Relaxed structures from a DFT study of the gas-phase ligand exchange ZrF4 + AlH(CH3)2 → ZrHF3 + Al(CH3)2F

They can include metastable forms and fragments. Learned potentials proposed many of the starting structures.

The products' complex (1 Al, 2 C, 4 F, 7 H and 1 Zr atoms, singlet), relaxed in ωB97X-D3(BJ):
15
pbc="F F F"
Zr -2.186 0.197 -1.136
F -1.094 0.585 0.667
F -0.175 -0.395 -1.33
F -2.967 1.918 -1.119
F -2.476 -0.362 -2.923
Al 0.587 -0.021 0.31
C 1.782 1.49 0.095
H 2.717 1.197 -0.413
H 1.328 2.301 -0.499
H 2.068 1.922 1.069
C 0.877 -1.697 1.239
H 1.728 -2.255 0.813
H -0.006 -2.356 1.187
H 1.101 -1.536 2.307
H -3.283 -0.989 -0.268

An intermediate (1 Al, 2 C, 4 F, 7 H and 1 Zr atoms, singlet), relaxed in ωB97X-D3(BJ):
15
pbc="F F F"
Zr 1.11 0.22 -2.127
F 0.62 -1.144 -3.347
F 3.001 0.025 -2.047
F -0.813 0.233 -1.217
F 0.914 1.985 -2.783
Al -0.33 -0.062 0.516
C -0.849 -1.858 1.038
H -0.666 -2.594 0.238
H -0.292 -2.196 1.929
H -1.922 -1.91 1.291
C -0.484 1.599 1.51
H -0.13 2.467 0.929
H -1.53 1.802 1.795
H 0.104 1.567 2.444
H 1.266 -0.132 -0.168

The reactants' complex (1 Al, 2 C, 4 F, 7 H and 1 Zr atoms, singlet), relaxed in ωB97X-D3(BJ):
15
pbc="F F F"
Zr -0.137 -1.076 -1.729
F -1.323 0.543 -1.009
F 0.778 0.111 -2.885
F -1.703 -1.866 -2.442
F 1.034 -2.584 -1.807
Al -0.848 0.578 0.725
C 0.407 -1.126 0.597
H 0.434 -0.866 1.672
H 1.477 -1.116 0.316
H 0.087 -2.185 0.617
C 0.295 2.118 1.04
H 0.759 2.088 2.041
H 1.113 2.184 0.301
H -0.273 3.061 0.978
H -2.098 0.136 1.588
